Relaxed structures from a DFT study of interstitial O in amorphous InGaZnO4 of low density (4.75 g/cm³)

They can include metastable forms and reference structures, such as a clean host or a free molecule. Learned potentials proposed many of the starting structures, and made any amorphous part.

A periodic cell (Ga24In24O97Zn24), relaxed in r2SCAN:
169
Lattice="13.6523 0 0 0 13.6523 0 0 0 13.6523" pbc="T T T"
In 10.937 9.661 0.144
Zn 7.844 5.116 0.169
O 6.058 0.572 0.288
In 12.764 12.804 0.28
O 9.723 5.078 0.603
O 11.367 7.739 0.577
O 12.596 10.76 0.664
O 8.806 9.627 0.782
In 1.964 1.816 0.862
O 1.885 6.143 0.907
O 7.535 6.998 1.06
Zn 9.447 13.484 1.103
O 6.666 3.967 1.167
Ga 0.394 5.077 1.216
In 5.363 7.728 1.174
Ga 7.422 10.798 1.286
O 3.503 8.718 1.424
O 4.065 2.169 1.481
O 0.673 3.304 1.585
O 11.318 13.62 1.554
Zn 4.93 0.186 1.788
O 0.461 8.607 1.791
Ga 2.025 7.694 1.922
O 8.312 12.102 2.143
O 6.105 9.886 2.234
O 3.723 12.431 2.166
Ga 13.648 10.389 2.258
Ga 9.869 4.946 2.404
O 0.005 12.35 2.449
In 12.269 7.685 2.493
In 3.996 10.407 2.533
O 8.98 1.029 2.612
O 13.322 5.907 2.679
Zn 8.414 7.182 2.724
Zn 10.726 1.697 2.815
O 1.838 1.267 2.899
Ga 6.497 4.367 2.919
O 10.406 6.651 3.039
O 10.763 3.58 3.1
O 1.811 10.632 3.067
O 5.546 7.421 3.24
In 1.924 12.887 3.161
O 6.182 0.365 3.287
In 3.455 3.136 3.289
O 8.122 5.223 3.337
O 12.249 9.694 3.342
O 4.752 4.839 3.403
Zn 12.116 13.089 3.354
Ga 7.911 13.41 3.368
O 2.413 6.967 3.601
In 0.302 2.629 3.694
Zn 6.692 8.973 3.841
O 12.266 1.338 3.982
O 1.878 4.041 4.075
Ga 4.164 6.53 4.081
O 6.851 3.173 4.328
O 8.422 8.115 4.341
In 0.784 5.803 4.495
Ga 5.956 1.6 4.573
O 3.865 9.898 4.647
O 4.141 1.918 4.803
Zn 11.242 3.891 4.928
Ga 2.155 10.499 4.908
O 13.122 4.211 5.016
In 10.296 7.078 5.126
O 12.376 7.393 5.136
O 11.419 12.603 5.128
O 8.168 12.904 5.109
Zn 12.634 9.468 5.179
O 2.314 12.357 5.191
In 7.935 4.612 5.52
O 0.892 1.893 5.707
O 6.402 9.452 5.681
O 9.964 5.08 5.809
O 4.133 7.133 5.828
O 0.858 9.751 5.849
Ga 9.749 12.276 5.794
Ga 4.671 8.937 6.036
O 0.347 0.577 6.095
In 11.857 0.749 6.229
Zn 7.581 7.866 6.2
O 5.971 0.927 6.287
O 11.477 2.728 6.535
O 1.009 6.216 6.518
Ga 4.26 1.686 6.649
O 6.936 6.073 6.593
Zn 13.506 3.36 6.693
Ga 1.805 13.211 6.73
O 9.465 7.881 6.816
O 9.459 10.785 6.765
O 9.768 0.148 7.023
O 8.227 3.322 7.139
O 12.197 9.412 7.086
In 7.637 0.141 7.15
In 13.049 7.371 7.224
Zn 7.593 10.268 7.177
O 4.991 3.16 7.431
O 2.928 0.81 7.501
In 2.615 7.288 7.468
Zn 10.096 3.637 7.595
O 3.861 9.035 7.678
In 0.478 10.189 7.929
O 6.963 11.983 7.866
O 1.119 12.159 8.023
Ga 6.715 3.045 8.14
O 6.945 8.663 8.161
In 10.877 10.544 8.331
O 0.481 3.094 8.447
O 0.943 8.247 8.381
O 12.219 0.623 8.544
O 11.551 6.562 8.473
Ga 9.923 7.458 8.484
In 6.741 6.53 8.632
Zn 4.198 4.353 8.737
O 2.893 5.69 8.724
Zn 10.323 0.152 8.875
O 7.245 1.433 8.86
Zn 1.891 1.728 8.934
O 11.091 3.73 9.221
Zn 1.335 4.716 9.161
Zn 5.179 9.051 9.165
O 6.229 4.466 9.3
O 12.708 10.945 9.306
O 8.73 6.354 9.373
Zn 12.517 2.406 9.498
O 10.097 8.983 9.485
O 9.942 11.984 9.559
O 3.007 3.106 9.737
In 13.34 12.831 9.661
In 6.67 11.783 9.838
Ga 11.686 5.326 9.869
O 5.395 7.256 10.017
O 1.147 0.48 10.255
O 13.467 5.283 10.309
O 5.088 10.548 10.377
O 9.925 0.92 10.577
In 7.982 1.368 10.84
Ga 9.323 9.672 10.982
O 7.749 10.503 11.059
O 6.695 13.38 11.145
Zn 6.372 4.211 11.207
Ga 8.993 6.342 11.188
O 13.335 2.635 11.389
O 10.717 5.793 11.398
Ga 3.107 3.239 11.53
In 10.357 12.679 11.525
Zn 5.665 6.984 11.827
O 12.417 13.065 11.796
Ga 0.714 1.169 11.891
Ga 0.112 4.376 11.891
O 7.441 5.731 11.982
O 9.077 8.044 11.992
Zn 5.985 10.182 12.019
O 7.268 2.763 12.113
O 1.956 4.61 12.066
O 10.487 10.608 12.062
O 4.715 3.756 12.204
O 2.421 1.85 12.474
Ga 7 13.032 12.926
O 6.259 8.57 13
O 8.858 13.257 12.97
Zn 3.068 5.695 13.146
Zn 11.215 5.997 13.321
O 12.963 5.109 13.363
O 4.744 6.387 13.372
Ga 8.027 8.268 13.47
O 6.412 11.411 13.521
O 0.649 0.444 13.595
In 5.706 2.569 13.629

A periodic cell (Ga24In24O97Zn24), relaxed in HSE06:
169
Lattice="13.6523 0 0 0 13.6523 0 0 0 13.6523" pbc="T T T"
In 10.941 9.662 0.13
Zn 7.851 5.115 0.172
O 6.035 0.572 0.278
In 12.769 12.807 0.276
O 9.728 5.084 0.611
O 11.378 7.752 0.573
O 12.578 10.772 0.663
O 8.808 9.624 0.787
In 1.954 1.819 0.876
O 1.852 6.161 0.891
O 7.526 7 1.053
Zn 9.454 13.48 1.113
O 6.672 3.951 1.167
Ga 0.385 5.076 1.229
In 5.348 7.733 1.156
Ga 7.427 10.799 1.288
O 3.5 8.728 1.427
O 4.054 2.175 1.492
O 11.332 13.627 1.542
O 0.683 3.308 1.603
Zn 4.934 0.185 1.803
O 0.459 8.615 1.785
Ga 2.019 7.703 1.912
O 8.313 12.099 2.148
O 6.101 9.91 2.24
Ga 13.64 10.389 2.25
O 3.726 12.421 2.173
Ga 9.88 4.952 2.408
O 0.008 12.339 2.449
In 12.268 7.692 2.488
In 3.994 10.405 2.539
O 9.005 1.009 2.637
O 13.334 5.929 2.691
Zn 8.411 7.168 2.721
Zn 10.747 1.711 2.788
O 1.826 1.243 2.89
Ga 6.515 4.355 2.917
O 10.409 6.657 3.037
O 10.774 3.587 3.094
O 1.81 10.631 3.066
In 1.924 12.873 3.146
O 5.538 7.435 3.209
O 6.205 0.375 3.288
In 3.486 3.146 3.29
O 8.132 5.214 3.333
O 12.256 9.683 3.337
O 4.776 4.84 3.402
Zn 12.124 13.097 3.35
Ga 7.926 13.398 3.381
O 2.426 6.939 3.569
In 0.325 2.605 3.705
Zn 6.684 8.984 3.841
O 12.279 1.339 3.978
O 1.898 4.016 4.067
Ga 4.177 6.535 4.063
O 6.864 3.179 4.336
O 8.406 8.104 4.336
In 0.819 5.773 4.479
Ga 5.977 1.603 4.576
O 3.856 9.911 4.649
O 4.166 1.93 4.798
Zn 11.27 3.899 4.92
Ga 2.147 10.512 4.904
O 13.154 4.194 5.011
In 10.272 7.083 5.121
O 11.405 12.624 5.135
O 8.171 12.888 5.12
O 12.323 7.422 5.163
Zn 12.636 9.472 5.184
O 2.299 12.367 5.179
In 7.943 4.612 5.527
O 0.88 1.86 5.718
O 6.391 9.447 5.684
O 9.964 5.079 5.778
O 4.126 7.142 5.803
Ga 9.749 12.277 5.82
O 0.853 9.782 5.853
Ga 4.66 8.939 6.031
O 0.342 0.58 6.116
In 11.854 0.746 6.225
Zn 7.563 7.857 6.2
O 5.981 0.917 6.28
O 11.487 2.717 6.527
O 0.999 6.272 6.468
Ga 4.271 1.671 6.641
O 6.937 6.057 6.599
Zn 13.513 3.336 6.696
Ga 1.802 13.203 6.73
O 9.448 7.865 6.816
O 9.469 10.798 6.806
O 9.749 0.152 7.036
O 8.23 3.34 7.148
O 12.208 9.434 7.105
In 7.627 0.122 7.159
In 13.04 7.391 7.213
Zn 7.592 10.269 7.196
O 4.996 3.138 7.434
O 2.933 0.803 7.488
In 2.605 7.281 7.45
Zn 10.107 3.625 7.59
O 3.846 9.015 7.666
In 0.49 10.188 7.938
O 6.952 11.984 7.893
O 1.136 12.15 8.028
Ga 6.718 3.046 8.137
O 6.924 8.651 8.152
O 0.942 8.245 8.363
In 10.902 10.541 8.358
O 0.497 3.091 8.454
O 11.556 6.585 8.479
Ga 9.923 7.471 8.482
O 12.228 0.616 8.554
In 6.748 6.528 8.63
Zn 4.197 4.338 8.731
O 2.883 5.67 8.672
O 7.247 1.433 8.849
Zn 10.337 0.144 8.882
Zn 1.912 1.72 8.945
O 11.109 3.746 9.211
Zn 1.341 4.71 9.19
Zn 5.154 9.029 9.166
O 6.23 4.461 9.295
O 12.741 10.946 9.317
O 8.727 6.373 9.374
Zn 12.529 2.413 9.501
O 10.086 8.992 9.488
O 10.001 11.982 9.577
In 13.349 12.829 9.668
O 3.018 3.102 9.757
In 6.591 11.789 9.845
Ga 11.685 5.343 9.868
O 5.4 7.235 10.009
O 1.147 0.472 10.269
O 13.459 5.278 10.322
O 5.05 10.532 10.388
O 9.897 0.906 10.581
In 7.966 1.355 10.824
Ga 9.296 9.684 10.976
O 7.716 10.502 11.007
O 6.686 13.375 11.146
Zn 6.382 4.194 11.204
Ga 8.986 6.354 11.185
O 13.343 2.631 11.402
O 10.708 5.806 11.391
Ga 3.115 3.244 11.547
In 10.353 12.685 11.536
Zn 5.678 6.991 11.826
O 12.402 13.052 11.812
Ga 0.727 1.172 11.9
Ga 0.11 4.371 11.899
O 1.955 4.621 12.039
O 7.445 5.722 11.979
O 9.05 8.054 11.985
Zn 5.98 10.188 12.027
O 7.264 2.736 12.102
O 10.441 10.611 12.076
O 4.727 3.736 12.211
O 2.412 1.871 12.497
Ga 7.001 13.042 12.928
O 6.259 8.575 13.006
O 8.855 13.254 12.977
Zn 3.023 5.748 13.121
Zn 11.218 5.999 13.316
O 12.961 5.091 13.374
O 4.707 6.421 13.352
Ga 8.024 8.273 13.477
O 6.433 11.415 13.517
O 0.655 0.44 13.596
In 5.713 2.563 13.63

A periodic cell (Ga24In24O97Zn24, charge -1, net moment 1 μB), relaxed in r2SCAN:
169
Lattice="13.6523 0 0 0 13.6523 0 0 0 13.6523" pbc="T T T"
In 10.93 9.676 0.132
Zn 7.837 5.122 0.182
O 5.986 0.548 0.295
In 12.778 12.772 0.278
O 11.38 7.747 0.542
O 9.719 5.091 0.606
O 12.606 10.731 0.662
O 8.802 9.639 0.785
In 1.952 1.754 0.919
O 1.887 6.161 0.909
Zn 9.422 13.503 1.046
O 7.536 7.009 1.056
O 6.662 3.96 1.171
Ga 0.416 5.069 1.246
In 5.356 7.764 1.183
Ga 7.404 10.804 1.281
O 3.495 8.754 1.432
O 4.046 2.181 1.489
O 11.283 13.554 1.498
O 0.77 3.325 1.649
Zn 4.858 0.192 1.83
O 0.483 8.631 1.79
Ga 2.036 7.705 1.937
O 8.264 12.153 2.091
O 6.083 9.899 2.228
Ga 0.019 10.411 2.285
O 3.62 12.485 2.26
Ga 9.867 4.972 2.412
O 0.02 12.354 2.416
O 8.965 1.06 2.55
In 12.284 7.704 2.456
In 3.947 10.467 2.538
O 13.329 5.924 2.69
Zn 8.399 7.196 2.73
Zn 10.704 1.71 2.792
Ga 6.494 4.375 2.925
O 1.864 1.276 2.977
O 10.415 6.687 3.016
O 10.744 3.596 3.098
O 5.564 7.407 3.24
O 1.784 10.649 3.179
O 6.174 0.433 3.264
In 3.42 3.172 3.274
O 8.115 5.242 3.325
Zn 12.103 13.075 3.305
Ga 7.9 13.454 3.345
O 4.743 4.848 3.383
O 12.274 9.687 3.356
In 1.823 12.913 3.466
O 2.411 6.965 3.612
O 12.293 1.364 3.824
In 0.351 2.621 3.807
Zn 6.677 8.989 3.84
Ga 4.166 6.533 4.086
O 1.884 4.072 4.162
O 6.849 3.198 4.35
O 8.431 8.138 4.336
In 0.758 5.828 4.529
Ga 5.935 1.627 4.585
O 3.903 9.702 4.577
O 4.126 1.976 4.799
Zn 11.207 3.834 4.94
Ga 2.274 10.435 4.982
O 13.084 4.247 5.08
In 10.328 7.086 5.109
O 11.345 12.72 5.08
O 8.119 12.941 5.081
O 12.415 7.388 5.159
Zn 12.707 9.46 5.182
O 2.773 12.207 5.321
O 0.436 13.32 5.394
In 7.953 4.621 5.534
O 9.962 5.103 5.746
O 6.427 9.451 5.688
Ga 9.722 12.425 5.826
O 0.527 1.844 5.854
O 4.157 7.073 5.854
O 0.924 9.726 5.89
In 12.29 0.752 6.045
Ga 4.718 8.874 6.04
Zn 7.628 7.881 6.198
O 5.91 0.938 6.294
O 11.424 2.62 6.49
Ga 4.203 1.701 6.638
O 6.963 6.095 6.598
O 1.013 6.226 6.556
Ga 1.818 13.117 6.633
Zn 13.42 3.432 6.764
O 9.511 7.911 6.807
O 9.464 10.871 6.756
O 9.617 0.215 7.071
O 12.23 9.43 7.082
In 7.552 0.136 7.18
O 8.196 3.327 7.166
Zn 7.621 10.291 7.171
In 13.058 7.39 7.259
O 2.818 0.844 7.419
O 4.95 3.16 7.452
In 2.62 7.289 7.488
Zn 10.066 3.386 7.625
O 3.884 9.018 7.667
In 0.515 10.206 7.945
O 6.881 11.962 7.863
O 1.196 12.167 8.062
Ga 6.675 3.042 8.157
O 6.964 8.671 8.16
In 10.893 10.572 8.297
O 0.957 8.257 8.42
O 12.317 0.615 8.464
O 0.47 3.157 8.476
O 11.555 6.567 8.493
Ga 9.933 7.474 8.483
In 6.748 6.535 8.632
Zn 10.397 0.18 8.796
Zn 4.177 4.354 8.762
O 2.896 5.715 8.779
O 7.18 1.441 8.899
Zn 1.866 1.743 8.894
O 11.111 3.69 9.199
Zn 1.333 4.756 9.216
Zn 5.199 9.052 9.16
O 6.213 4.478 9.31
O 12.727 10.951 9.301
O 8.736 6.377 9.377
Zn 12.539 2.376 9.508
O 10.112 9.011 9.471
O 9.998 12.017 9.538
In 13.388 12.831 9.642
O 2.993 3.093 9.752
In 6.603 11.794 9.835
Ga 11.664 5.298 9.86
O 5.416 7.267 10.027
O 1.151 0.518 10.26
O 13.439 5.296 10.34
O 5.048 10.534 10.388
O 9.957 0.947 10.515
In 8.004 1.337 10.849
Ga 9.318 9.698 10.959
O 7.726 10.496 11.002
O 6.652 13.386 11.139
Zn 6.376 4.188 11.213
Ga 8.989 6.351 11.193
O 13.319 2.642 11.405
O 10.701 5.763 11.399
Ga 3.098 3.231 11.546
In 10.383 12.716 11.492
Zn 5.668 6.976 11.837
O 12.443 13.067 11.783
Ga 0.71 1.182 11.904
Ga 0.104 4.378 11.911
O 1.952 4.627 12.047
O 7.442 5.724 11.985
O 9.078 8.062 11.982
Zn 5.986 10.169 12.005
O 7.255 2.732 12.116
O 10.449 10.645 12.067
O 4.709 3.756 12.214
O 2.404 1.865 12.513
Ga 6.963 13.046 12.923
O 8.822 13.333 12.897
O 6.264 8.572 12.999
Zn 3.065 5.695 13.149
Zn 11.217 5.986 13.322
O 12.964 5.088 13.4
O 4.732 6.411 13.385
Ga 8.033 8.276 13.468
O 6.415 11.403 13.494
O 0.625 0.454 13.601
In 5.693 2.557 13.643

A periodic cell (Ga24In24O97Zn24, charge -1, net moment 1 μB), relaxed in HSE06:
169
Lattice="13.6523 0 0 0 13.6523 0 0 0 13.6523" pbc="T T T"
In 10.943 9.672 0.119
Zn 7.846 5.12 0.183
O 5.983 0.554 0.28
In 12.783 12.783 0.276
O 11.398 7.759 0.546
O 9.726 5.097 0.613
O 12.595 10.748 0.659
O 8.809 9.635 0.788
In 1.946 1.77 0.925
O 1.855 6.177 0.89
O 7.53 7.011 1.048
Zn 9.436 13.49 1.072
O 6.671 3.947 1.169
In 5.347 7.76 1.166
Ga 0.408 5.068 1.259
Ga 7.416 10.804 1.285
O 3.497 8.752 1.433
O 4.041 2.184 1.494
O 11.307 13.577 1.494
O 0.787 3.334 1.671
Zn 4.878 0.189 1.832
O 0.481 8.633 1.787
Ga 2.03 7.707 1.928
O 8.274 12.14 2.111
O 6.087 9.915 2.23
O 3.647 12.459 2.238
Ga 0.013 10.407 2.272
Ga 9.878 4.977 2.415
O 0.024 12.344 2.421
In 12.286 7.708 2.465
In 3.957 10.45 2.54
O 8.989 1.036 2.582
O 13.346 5.942 2.706
Zn 8.4 7.182 2.725
Zn 10.727 1.727 2.763
Ga 6.515 4.36 2.922
O 1.858 1.247 2.963
O 10.418 6.691 3.015
O 10.757 3.604 3.091
O 5.554 7.423 3.212
O 1.793 10.645 3.156
O 6.197 0.438 3.265
In 3.455 3.177 3.27
O 8.124 5.233 3.319
O 12.279 9.682 3.346
Zn 12.114 13.086 3.31
O 4.77 4.846 3.38
In 1.852 12.89 3.393
Ga 7.914 13.439 3.363
O 2.428 6.926 3.577
O 12.303 1.372 3.83
In 0.383 2.582 3.834
Zn 6.674 8.997 3.84
Ga 4.181 6.534 4.069
O 1.915 4.029 4.174
O 8.416 8.125 4.331
O 6.864 3.2 4.356
In 0.8 5.78 4.514
Ga 5.956 1.626 4.586
O 3.892 9.747 4.592
O 4.152 1.981 4.788
Zn 11.244 3.858 4.929
Ga 2.256 10.471 4.967
O 13.128 4.215 5.077
In 10.298 7.095 5.106
O 11.297 12.746 5.07
O 8.104 12.921 5.099
O 12.354 7.425 5.179
Zn 12.696 9.474 5.184
O 2.711 12.258 5.278
In 7.96 4.618 5.541
O 0.348 13.3 5.454
O 9.96 5.104 5.713
O 6.414 9.443 5.69
O 4.15 7.089 5.827
O 0.553 1.767 5.854
O 0.909 9.778 5.883
Ga 9.703 12.417 5.85
In 12.248 0.754 6.033
Ga 4.702 8.883 6.035
Zn 7.604 7.869 6.199
O 5.918 0.936 6.289
O 11.429 2.619 6.486
O 1.004 6.294 6.498
Ga 4.211 1.696 6.625
O 6.961 6.076 6.605
Ga 1.785 13.15 6.627
Zn 13.421 3.371 6.77
O 9.488 7.892 6.81
O 9.466 10.876 6.797
O 9.585 0.203 7.097
O 12.234 9.457 7.097
In 7.529 0.118 7.194
O 8.201 3.346 7.178
In 13.046 7.417 7.24
Zn 7.61 10.29 7.189
O 2.829 0.845 7.412
O 4.953 3.152 7.44
In 2.606 7.29 7.471
Zn 10.076 3.39 7.626
O 3.868 9.002 7.659
In 0.522 10.219 7.943
O 6.864 11.96 7.892
Ga 6.673 3.049 8.149
O 1.213 12.171 8.061
O 6.94 8.659 8.153
In 10.91 10.571 8.324
O 0.952 8.269 8.392
O 12.31 0.615 8.496
O 0.487 3.143 8.49
O 11.561 6.59 8.495
Ga 9.933 7.485 8.483
In 6.755 6.534 8.631
O 2.878 5.698 8.724
Zn 10.399 0.163 8.812
Zn 4.174 4.345 8.751
O 7.164 1.446 8.888
Zn 1.893 1.734 8.913
O 11.123 3.709 9.197
Zn 1.331 4.748 9.235
Zn 5.171 9.031 9.165
O 6.211 4.476 9.304
O 12.753 10.962 9.304
O 8.733 6.395 9.38
Zn 12.547 2.385 9.522
O 10.102 9.018 9.475
O 10.038 12.006 9.565
In 13.4 12.835 9.64
O 3.017 3.087 9.769
In 6.548 11.788 9.849
Ga 11.666 5.318 9.859
O 5.414 7.244 10.018
O 1.156 0.506 10.279
O 13.432 5.291 10.353
O 5.022 10.518 10.402
O 9.92 0.931 10.525
In 7.98 1.334 10.825
Ga 9.301 9.708 10.958
O 7.704 10.49 10.973
O 6.66 13.375 11.141
Zn 6.383 4.178 11.207
Ga 8.985 6.362 11.191
O 13.328 2.636 11.425
O 10.697 5.78 11.393
In 10.38 12.72 11.508
Ga 3.108 3.236 11.559
Zn 5.683 6.986 11.835
O 12.426 13.061 11.806
Ga 0.723 1.181 11.916
Ga 0.105 4.373 11.918
O 1.953 4.636 12.02
O 7.445 5.718 11.981
O 9.059 8.069 11.979
Zn 5.982 10.179 12.021
O 7.255 2.715 12.102
O 10.422 10.642 12.079
O 4.722 3.739 12.222
O 2.397 1.887 12.531
Ga 6.978 13.053 12.926
O 8.833 13.309 12.922
O 6.266 8.575 13.006
Zn 3.024 5.747 13.122
Zn 11.224 5.989 13.319
O 12.965 5.069 13.411
O 4.701 6.439 13.363
Ga 8.033 8.282 13.474
O 6.438 11.411 13.498
O 0.642 0.448 13.607
In 5.703 2.554 13.64

A periodic cell (Ga24In24O97Zn24, charge -1, net moment 1 μB), relaxed in HSE06:
169
Lattice="13.6523 0 0 0 13.6523 0 0 0 13.6523" pbc="T T T"
In 5.724 2.544 0.03
In 10.885 9.675 0.09
Zn 7.815 5.119 0.188
In 12.739 12.824 0.296
O 6.098 0.566 0.387
O 11.358 7.753 0.449
O 9.685 5.089 0.65
O 1.737 6.408 0.715
O 12.482 10.791 0.709
O 8.775 9.615 0.773
In 2.093 1.685 0.89
O 1.438 3.631 1
O 7.473 7.026 1.04
In 5.301 7.738 1.132
O 6.592 4.011 1.19
Ga 0.46 5.163 1.209
Zn 9.449 13.506 1.159
Ga 7.414 10.805 1.308
O 3.489 8.783 1.463
O 11.327 0.001 1.555
O 4.087 2.097 1.585
O 0.412 8.687 1.762
Ga 1.982 7.795 1.889
Zn 5.006 0.242 1.971
O 8.289 12.114 2.16
O 3.735 12.467 2.209
In 12.215 7.741 2.346
O 6.089 9.911 2.26
Ga 13.584 10.426 2.28
O 13.638 12.348 2.449
Ga 9.851 4.989 2.459
O 13.209 5.945 2.592
In 4.006 10.451 2.573
O 9.033 0.996 2.719
Zn 8.385 7.219 2.699
Zn 10.729 1.8 2.876
Ga 6.421 4.454 2.935
O 1.747 1.266 2.951
O 10.392 6.753 2.979
O 10.808 3.671 3.143
O 1.797 10.637 3.074
In 1.903 12.873 3.146
O 1.439 3.995 3.163
O 5.455 7.418 3.195
O 8.083 5.291 3.29
In 3.328 3.159 3.353
O 4.617 4.844 3.414
O 12.23 9.645 3.373
Zn 12.1 13.14 3.365
O 6.26 0.374 3.46
O 2.282 6.886 3.526
Ga 7.964 13.372 3.465
Zn 6.643 8.959 3.861
O 12.267 1.363 3.983
Ga 4.059 6.553 4.037
O 6.81 3.314 4.329
O 8.397 8.152 4.321
In 0.464 2.309 4.351
In 0.563 5.803 4.404
Ga 6.028 1.696 4.682
O 4.208 1.832 4.679
O 3.851 9.96 4.681
Ga 2.136 10.559 4.916
Zn 11.309 3.846 5.033
In 10.302 7.119 5.065
O 8.235 12.726 5.147
O 13.245 4.077 5.198
O 12.435 7.291 5.181
Zn 12.691 9.391 5.189
O 2.193 12.404 5.174
O 11.475 12.588 5.152
In 7.981 4.632 5.537
O 2.175 3.223 5.59
O 9.971 5.157 5.617
O 6.365 9.418 5.706
O 4.012 7.168 5.767
O 0.894 9.713 5.843
Ga 9.844 12.194 5.849
O 0.33 0.844 5.941
Ga 4.634 8.941 6.049
Zn 7.587 7.86 6.211
In 11.923 0.766 6.259
O 6.485 1.39 6.383
Ga 3.534 2.244 6.369
O 11.018 2.551 6.411
O 0.994 6.064 6.487
O 6.888 6.09 6.531
Ga 1.592 13.365 6.644
Zn 0.805 4.019 6.794
O 9.496 7.846 6.79
O 9.515 10.725 6.849
In 7.703 0.008 7.146
O 9.803 0.012 7.09
O 12.24 9.36 7.101
O 4.794 3.195 7.293
O 8.145 3.54 7.283
In 13.039 7.309 7.261
Zn 7.633 10.219 7.254
O 2.81 0.895 7.399
In 2.631 7.217 7.473
Zn 9.985 3.405 7.744
O 3.875 8.955 7.708
Ga 6.552 2.769 7.845
In 0.515 10.174 7.897
O 6.917 11.924 7.892
O 1.008 12.199 7.913
O 6.997 8.58 8.167
O 0.965 8.198 8.303
In 10.956 10.488 8.387
O 0.647 3.186 8.503
O 11.549 6.548 8.52
Ga 9.902 7.428 8.47
O 12.276 0.633 8.567
In 6.743 6.35 8.586
O 2.878 5.639 8.727
O 7.243 1.345 8.846
Zn 4.219 4.304 8.774
Zn 10.379 0.147 8.912
Zn 1.968 1.68 8.993
O 11.145 3.675 9.231
O 6.172 4.309 9.236
Zn 5.251 8.958 9.166
O 12.814 10.865 9.346
Zn 12.66 2.446 9.392
O 8.72 6.317 9.358
O 10.082 8.948 9.484
Zn 1.441 4.713 9.555
O 10.122 11.963 9.59
In 13.345 12.794 9.649
O 3.106 3.026 9.811
In 6.506 11.831 9.845
Ga 11.649 5.288 9.901
O 5.446 7.151 9.982
O 1.172 0.4 10.281
O 13.397 5.262 10.439
O 5.034 10.487 10.367
O 9.845 0.869 10.596
In 7.91 1.356 10.79
Ga 9.25 9.672 10.933
O 7.696 10.535 10.957
Zn 6.357 4.114 11.143
Ga 8.932 6.329 11.176
O 6.639 13.37 11.197
O 13.401 2.572 11.401
O 10.643 5.753 11.406
Ga 3.154 3.176 11.596
In 10.34 12.68 11.557
Zn 5.651 6.924 11.815
O 12.399 13.029 11.839
Ga 0.775 1.116 11.912
O 1.95 4.608 11.883
O 8.977 8.046 11.947
Ga 0.077 4.291 11.977
O 7.405 5.672 11.973
Zn 5.981 10.193 12.01
O 10.399 10.594 12.034
O 7.246 2.707 12.126
O 4.731 3.729 12.278
O 2.491 1.752 12.482
O 6.209 8.563 12.972
Ga 7.006 13.045 12.973
O 8.862 13.219 13.024
Zn 2.956 5.708 13.102
Zn 11.179 5.927 13.317
O 4.633 6.43 13.341
O 12.91 4.984 13.447
Ga 7.973 8.28 13.45
O 6.431 11.398 13.519
O 0.673 0.425 13.634
